Relaxed structures from a DFT study of PhSH adsorbed on hydroxylated monoclinic HfO2(-111), with 2.3 terminal OH and 2.3 bridging OH per nm²

They can include metastable forms and reference structures, such as a clean host or a free molecule. Learned potentials proposed many of the starting structures, and made any amorphous part.

A slab (C6H18Hf36O78S), relaxed in r2SCAN+rVV10 with the first 45 atoms held:
139
Lattice="11.8704 0 0 -4.9449 11.0328 0 0 0 32" pbc="T T F"
H 5.751 0.775 5.004
H 0.148 4.439 5
H 6.411 8.122 5.001
O 6.536 0.742 5.556
O 0.933 4.409 5.553
O 7.196 8.091 5.554
H 7.313 2.317 5.789
H 1.708 5.995 5.787
H -3.897 9.674 5.787
O 7.827 3.063 6.194
O 2.221 6.74 6.193
O -3.384 10.418 6.194
O 10.59 0.437 6.717
O 4.985 4.115 6.717
O -0.62 7.793 6.717
O 4.18 0.523 6.891
O -1.425 4.201 6.891
O 4.84 7.878 6.891
O 1.743 1.992 7.309
Hf 9.5 2.307 7.263
O 8.008 5.67 7.308
Hf 3.895 5.984 7.263
O 2.403 9.348 7.307
Hf -1.71 9.662 7.263
Hf 6.26 0.164 7.485
O 8.253 0.694 7.528
Hf 3.756 2.563 7.468
Hf 0.655 3.841 7.484
O 2.648 4.372 7.528
Hf -1.849 6.241 7.467
Hf 6.92 7.519 7.484
O -2.957 8.05 7.527
Hf 4.416 9.918 7.467
Hf 0.508 0.409 7.787
Hf 6.774 4.087 7.787
Hf 1.168 7.764 7.787
O 5.817 2.115 8.188
O 0.213 5.793 8.187
O 6.478 9.47 8.187
O -0.555 2.245 8.378
O 5.71 5.923 8.378
O 0.104 9.6 8.378
O 8.502 3.201 8.729
O 2.897 6.879 8.728
O -2.708 10.556 8.728
O 3.698 2.77 9.434
O -1.905 6.45 9.439
O 4.361 10.121 9.433
O 6.613 0.147 9.781
O 1.005 3.834 9.793
O 7.28 7.502 9.796
O 0.205 0.3 9.941
O 6.469 3.977 9.938
O 0.866 7.654 9.941
Hf 5.491 1.976 10.293
Hf -0.126 5.664 10.312
Hf 6.157 9.33 10.295
Hf 5.999 5.957 10.543
Hf 0.393 9.632 10.544
O 4.222 0.415 10.608
Hf -0.271 2.283 10.554
O -1.386 4.089 10.61
O 4.885 7.769 10.608
O 9.626 1.678 10.679
O 4.017 5.361 10.675
Hf 2.908 7.176 10.748
O -1.582 9.036 10.687
Hf -2.7 10.851 10.748
Hf 8.511 3.49 10.755
Hf 8.361 0.116 10.98
Hf 2.754 3.798 10.981
Hf -2.833 7.465 11.01
O 1.765 1.801 11.346
O 8.032 5.465 11.361
O 2.433 9.151 11.35
O 7.231 1.945 11.501
O 1.629 5.631 11.521
O -3.971 9.306 11.509
O 4.547 3.006 11.845
O 5.21 10.354 11.846
O -1.058 6.658 11.882
O -0.281 2.562 12.59
O 5.975 6.218 12.573
O 0.394 9.915 12.568
O 8.803 3.496 12.919
O 3.208 7.207 12.912
O -2.408 10.899 12.908
O 2.424 3.664 13.086
O -3.189 7.339 13.104
O 3.091 11.017 13.079
Hf 1.473 1.682 13.493
Hf 7.726 5.349 13.5
Hf 2.131 9.044 13.504
O 5.598 1.4 13.74
Hf 7.59 1.922 13.799
Hf 4.495 3.212 13.806
O 0.003 5.069 13.84
Hf 1.988 5.617 13.774
O 6.256 8.751 13.758
Hf -3.619 9.294 13.791
Hf 5.154 10.568 13.808
Hf -1.125 6.899 13.897
O 0.239 0.101 13.987
O 6.504 3.769 14.014
Hf 5.006 7.152 14.034
O 0.915 7.458 13.975
Hf -0.599 10.832 14.026
Hf -1.272 3.466 14.081
O 9.669 1.558 14.423
O 4.047 5.25 14.412
O -1.552 8.96 14.369
O -2.373 5.311 14.514
O 3.265 1.67 14.569
O 3.919 9.021 14.575
O 0.458 2.678 15.1
O 6.676 6.392 15.102
O 1.069 10.062 15.094
H 0.985 3.409 15.486
H 7.204 7.136 15.489
H 1.593 10.81 15.495
O 7.31 1.288 15.72
O -3.869 8.716 15.735
O 1.751 5.118 15.787
H 8.129 1.252 16.222
H -3.041 8.704 16.224
H 2.587 5.095 16.263
H 0.521 6.116 16.478
S -0.612 6.881 16.741
H -0.156 4.023 17.114
C -1.202 4.235 17.29
C -1.654 5.555 17.275
H 10.143 2.182 17.569
C 9.776 3.203 17.564
C 8.89 5.838 17.583
H 8.531 6.861 17.57
C 8.441 3.481 17.841
C 8.009 4.801 17.861
H 7.74 2.681 18.041
H 6.972 5.031 18.073

A slab (C6H18Hf36O78S), relaxed in r2SCAN+rVV10 with the first 45 atoms held:
139
Lattice="11.8704 0 0 -4.9449 11.0328 0 0 0 32" pbc="T T F"
H 5.751 0.775 5.004
H 0.148 4.439 5
H 6.411 8.122 5.001
O 6.536 0.742 5.556
O 0.933 4.409 5.553
O 7.196 8.091 5.554
H 7.313 2.317 5.789
H 1.708 5.995 5.787
H -3.897 9.674 5.787
O 7.827 3.063 6.194
O 2.221 6.74 6.193
O -3.384 10.418 6.194
O 10.59 0.437 6.717
O 4.985 4.115 6.717
O -0.62 7.793 6.717
O 4.18 0.523 6.891
O -1.425 4.201 6.891
O 4.84 7.878 6.891
O 1.743 1.992 7.309
Hf 9.5 2.307 7.263
O 8.008 5.67 7.308
Hf 3.895 5.984 7.263
O 2.403 9.348 7.307
Hf -1.71 9.662 7.263
Hf 6.26 0.164 7.485
O 8.253 0.694 7.528
Hf 3.756 2.563 7.468
Hf 0.655 3.841 7.484
O 2.648 4.372 7.528
Hf -1.849 6.241 7.467
Hf 6.92 7.519 7.484
O -2.957 8.05 7.527
Hf 4.416 9.918 7.467
Hf 0.508 0.409 7.787
Hf 6.774 4.087 7.787
Hf 1.168 7.764 7.787
O 5.817 2.115 8.188
O 0.213 5.793 8.187
O 6.478 9.47 8.187
O -0.555 2.245 8.378
O 5.71 5.923 8.378
O 0.104 9.6 8.378
O 8.502 3.201 8.729
O 2.897 6.879 8.728
O -2.708 10.556 8.728
O 3.698 2.77 9.434
O -1.905 6.45 9.44
O 4.362 10.121 9.433
O 6.614 0.147 9.782
O 1.006 3.833 9.793
O 7.281 7.502 9.796
O 0.206 0.299 9.941
O 6.47 3.977 9.938
O 0.866 7.654 9.942
Hf 5.492 1.976 10.293
Hf -0.126 5.663 10.312
Hf 6.158 9.33 10.296
Hf 6 5.957 10.543
Hf 0.394 9.632 10.544
O 4.223 0.414 10.608
Hf -0.27 2.283 10.553
O -1.385 4.088 10.61
O 4.885 7.769 10.608
O 9.627 1.677 10.679
O 4.018 5.361 10.675
Hf 2.908 7.176 10.748
O -1.581 9.035 10.688
Hf -2.699 10.849 10.748
Hf 8.512 3.49 10.754
Hf 8.362 0.115 10.981
Hf 2.754 3.798 10.981
Hf -2.832 7.464 11.011
O 1.767 1.8 11.346
O 8.033 5.465 11.361
O 2.434 9.15 11.351
O 7.232 1.945 11.5
O 1.63 5.631 11.52
O -3.97 9.305 11.511
O 4.548 3.006 11.845
O 5.212 10.354 11.847
O -1.057 6.657 11.882
O -0.279 2.56 12.589
O 5.977 6.219 12.573
O 0.396 9.914 12.569
O 8.805 3.495 12.918
O 3.208 7.207 12.913
O -2.406 10.897 12.909
O 2.425 3.664 13.086
O -3.187 7.337 13.106
O 3.093 11.017 13.08
Hf 1.476 1.681 13.493
Hf 7.728 5.347 13.5
Hf 2.132 9.044 13.505
O 5.599 1.4 13.739
Hf 7.591 1.923 13.8
Hf 4.496 3.211 13.806
O 0.005 5.069 13.84
Hf 1.99 5.618 13.774
O 6.258 8.751 13.761
Hf -3.616 9.292 13.794
Hf 5.155 10.568 13.81
Hf -1.125 6.896 13.899
O 0.242 0.1 13.99
O 6.504 3.77 14.01
Hf 5.008 7.151 14.035
O 0.915 7.458 13.976
Hf -0.598 10.831 14.027
Hf -1.269 3.463 14.078
O 9.671 1.559 14.424
O 4.05 5.249 14.41
O -1.55 8.959 14.371
O -2.372 5.305 14.518
O 3.267 1.669 14.57
O 3.921 9.02 14.575
O 0.461 2.678 15.098
O 6.679 6.39 15.102
O 1.073 10.064 15.096
H 0.985 3.41 15.486
H 7.206 7.137 15.486
H 1.594 10.81 15.499
O 7.309 1.307 15.723
O -3.867 8.702 15.735
O 1.758 5.131 15.789
H 8.12 1.293 16.238
H -3.043 8.685 16.231
H 2.598 5.108 16.258
H 0.523 6.142 16.48
S -0.634 6.865 16.742
H -0.024 4.053 17.184
C -1.613 5.494 17.288
C -1.081 4.207 17.355
H 8.489 6.702 17.51
C 8.911 5.706 17.572
H 10.392 2.137 17.716
C 9.964 3.132 17.673
C 8.615 3.339 17.941
C 8.097 4.629 17.894
H 7.046 4.8 18.092
H 7.967 2.507 18.189

A slab (C6H18Hf36O78S), relaxed in r2SCAN+rVV10 with the first 45 atoms held:
139
Lattice="11.8704 0 0 -4.9449 11.0328 0 0 0 32" pbc="T T F"
H 5.751 0.775 5.004
H 0.148 4.439 5
H 6.411 8.122 5.001
O 6.536 0.742 5.556
O 0.933 4.409 5.553
O 7.196 8.091 5.554
H 7.313 2.317 5.789
H 1.708 5.995 5.787
H -3.897 9.674 5.787
O 7.827 3.063 6.194
O 2.221 6.74 6.193
O -3.384 10.418 6.194
O 10.59 0.437 6.717
O 4.985 4.115 6.717
O -0.62 7.793 6.717
O 4.18 0.523 6.891
O -1.425 4.201 6.891
O 4.84 7.878 6.891
O 1.743 1.992 7.309
Hf 9.5 2.307 7.263
O 8.008 5.67 7.308
Hf 3.895 5.984 7.263
O 2.403 9.348 7.307
Hf -1.71 9.662 7.263
Hf 6.26 0.164 7.485
O 8.253 0.694 7.528
Hf 3.756 2.563 7.468
Hf 0.655 3.841 7.484
O 2.648 4.372 7.528
Hf -1.849 6.241 7.467
Hf 6.92 7.519 7.484
O -2.957 8.05 7.527
Hf 4.416 9.918 7.467
Hf 0.508 0.409 7.787
Hf 6.774 4.087 7.787
Hf 1.168 7.764 7.787
O 5.817 2.115 8.188
O 0.213 5.793 8.187
O 6.478 9.47 8.187
O -0.555 2.245 8.378
O 5.71 5.923 8.378
O 0.104 9.6 8.378
O 8.502 3.201 8.729
O 2.897 6.879 8.728
O -2.708 10.556 8.728
O 3.699 2.763 9.434
O -1.904 6.443 9.437
O 4.356 10.121 9.433
O 6.613 0.145 9.786
O 1.006 3.831 9.792
O 7.274 7.501 9.788
O 0.203 0.302 9.94
O 6.47 3.975 9.938
O 0.866 7.652 9.94
Hf 5.494 1.975 10.294
Hf -0.117 5.655 10.3
Hf 6.151 9.334 10.294
Hf 5.996 5.953 10.54
Hf 0.393 9.63 10.548
O 4.229 0.411 10.622
Hf -0.271 2.281 10.57
O -1.382 4.091 10.619
O 4.882 7.768 10.613
O 9.626 1.679 10.681
O 4.015 5.359 10.673
O -1.582 9.035 10.676
Hf -2.7 10.852 10.746
Hf 8.515 3.49 10.756
Hf 2.906 7.173 10.751
Hf 8.36 0.116 10.985
Hf 2.755 3.794 10.982
Hf -2.846 7.475 10.987
O 1.77 1.796 11.345
O 8.035 5.466 11.354
O 2.43 9.146 11.358
O 7.238 1.949 11.504
O 1.625 5.628 11.521
O -3.973 9.312 11.494
O 4.554 3.006 11.841
O 5.206 10.361 11.841
O -1.046 6.678 11.864
O -0.28 2.549 12.603
O 5.977 6.212 12.567
O 0.382 9.875 12.582
O 8.811 3.511 12.939
O 3.195 7.202 12.922
O -2.404 10.877 12.912
O 2.432 3.657 13.077
O -3.189 7.351 13.069
O 3.08 11.005 13.085
Hf 1.467 1.675 13.495
Hf 7.723 5.356 13.492
Hf 2.131 9.031 13.517
O 5.602 1.384 13.731
O 6.249 8.741 13.719
Hf 7.597 1.92 13.803
Hf 4.5 3.202 13.802
O -0.005 5.073 13.839
Hf 1.992 5.597 13.796
Hf -1.116 6.903 13.832
Hf -3.624 9.284 13.791
Hf 5.152 10.562 13.805
O 0.239 0.087 13.989
O 6.508 3.766 14.005
Hf 5.007 7.147 14.031
O 0.915 7.444 14.04
Hf -0.603 10.824 14.03
Hf -1.275 3.479 14.118
O 9.666 1.539 14.408
O 4.067 5.243 14.399
O -1.554 8.932 14.405
O -2.372 5.375 14.511
O 3.273 1.657 14.565
O 3.921 9.014 14.582
O 0.493 2.669 15.087
O 6.679 6.391 15.096
O 1.071 10.068 15.115
H 1.023 3.415 15.468
H 7.196 7.153 15.479
H 1.587 10.823 15.502
O 7.299 1.353 15.739
O 1.797 4.953 15.745
O 7.937 8.697 15.712
H 2.647 4.9 16.192
H 8.092 1.319 16.281
H -3.149 8.606 16.262
H 0.176 5.876 16.589
S 10.12 3.701 16.955
C -0.708 6.271 17.084
H 0.042 8.274 17.173
H -0.476 3.432 17.283
C -1.769 5.425 17.413
C -0.775 7.613 17.442
C 8.977 5.909 18.069
C -1.888 8.103 18.123
H 8.154 5.246 18.302
C -2.945 7.253 18.425
H -1.935 9.148 18.407
H 8.049 7.636 18.933

A slab (C6H18Hf36O78S), relaxed in r2SCAN+rVV10 with the first 45 atoms held:
139
Lattice="11.8704 0 0 -4.9449 11.0328 0 0 0 32" pbc="T T F"
H 5.751 0.775 5.004
H 0.148 4.439 5
H 6.411 8.122 5.001
O 6.536 0.742 5.556
O 0.933 4.409 5.553
O 7.196 8.091 5.554
H 7.313 2.317 5.789
H 1.708 5.995 5.787
H -3.897 9.674 5.787
O 7.827 3.063 6.194
O 2.221 6.74 6.193
O -3.384 10.418 6.194
O 10.59 0.437 6.717
O 4.985 4.115 6.717
O -0.62 7.793 6.717
O 4.18 0.523 6.891
O -1.425 4.201 6.891
O 4.84 7.878 6.891
O 1.743 1.992 7.309
Hf 9.5 2.307 7.263
O 8.008 5.67 7.308
Hf 3.895 5.984 7.263
O 2.403 9.348 7.307
Hf -1.71 9.662 7.263
Hf 6.26 0.164 7.485
O 8.253 0.694 7.528
Hf 3.756 2.563 7.468
Hf 0.655 3.841 7.484
O 2.648 4.372 7.528
Hf -1.849 6.241 7.467
Hf 6.92 7.519 7.484
O -2.957 8.05 7.527
Hf 4.416 9.918 7.467
Hf 0.508 0.409 7.787
Hf 6.774 4.087 7.787
Hf 1.168 7.764 7.787
O 5.817 2.115 8.188
O 0.213 5.793 8.187
O 6.478 9.47 8.187
O -0.555 2.245 8.378
O 5.71 5.923 8.378
O 0.104 9.6 8.378
O 8.502 3.201 8.729
O 2.897 6.879 8.728
O -2.708 10.556 8.728
O 3.698 2.768 9.435
O -1.907 6.443 9.434
O 4.361 10.124 9.436
O 6.615 0.148 9.788
O 1.008 3.823 9.786
O 7.274 7.505 9.788
O 0.206 0.299 9.939
O 6.471 3.979 9.939
O 0.865 7.655 9.938
Hf 5.491 1.978 10.296
Hf -0.112 5.654 10.295
Hf 6.151 9.333 10.298
Hf -0.267 2.276 10.549
Hf 0.393 9.632 10.543
O 4.224 0.414 10.615
O -1.378 4.09 10.622
Hf 5.997 5.958 10.554
O 4.884 7.77 10.613
O 9.627 1.68 10.678
Hf 8.512 3.495 10.75
O 4.023 5.359 10.682
O -1.586 9.038 10.677
Hf 2.907 7.171 10.754
Hf -2.699 10.851 10.752
Hf 8.363 0.118 10.989
Hf 2.754 3.797 10.988
Hf -2.849 7.475 10.985
O 1.769 1.794 11.358
O 8.036 5.471 11.355
O 2.432 9.148 11.355
O 7.237 1.954 11.501
O 1.632 5.627 11.499
O -3.975 9.306 11.51
O 4.549 3.007 11.845
O -1.052 6.686 11.844
O 5.216 10.358 11.858
O -0.282 2.525 12.583
O 5.997 6.244 12.585
O 0.382 9.895 12.571
O 8.806 3.524 12.921
O 3.199 7.198 12.924
O -2.408 10.88 12.922
O 2.42 3.654 13.085
O -3.174 7.337 13.084
O 3.084 11.022 13.082
Hf 1.471 1.68 13.517
Hf 7.74 5.358 13.503
Hf 2.128 9.033 13.504
O 5.597 1.394 13.735
O -0.008 5.067 13.737
Hf 7.589 1.931 13.797
Hf 4.491 3.212 13.807
Hf 1.992 5.601 13.813
Hf -1.105 6.885 13.806
O 6.269 8.749 13.789
Hf -3.613 9.282 13.806
Hf 5.155 10.568 13.824
O 0.25 0.093 14.025
Hf -1.256 3.468 14.04
O 6.507 3.777 14.002
O 0.904 7.448 14.007
Hf -0.596 10.826 14.031
Hf 5 7.154 14.063
O 9.66 1.57 14.42
O 4.075 5.24 14.367
O -1.532 8.924 14.399
O 3.919 9.022 14.529
O 3.265 1.661 14.575
O -2.339 5.341 14.573
O 0.423 2.72 15.105
O 6.706 6.369 15.108
O 1.079 10.075 15.097
H 0.942 3.466 15.506
H 7.234 7.124 15.479
H 1.598 10.828 15.485
O 7.294 1.358 15.731
O 1.727 5.026 15.733
O -3.831 8.664 15.741
H 8.11 1.302 16.235
H -2.992 8.604 16.207
H 2.52 4.994 16.288
H 5.54 5.326 16.905
H 6.456 7.599 17.444
H 6.237 10.033 17.43
C 4.335 7.231 17.544
C 5.471 8.041 17.471
C 5.341 9.425 17.487
H 2.182 7.193 17.628
C 3.067 7.819 17.608
C 4.085 10.006 17.614
H 8.938 0.05 17.695
S 4.471 5.47 17.715
C 2.952 9.201 17.662
H 1.968 9.65 17.729
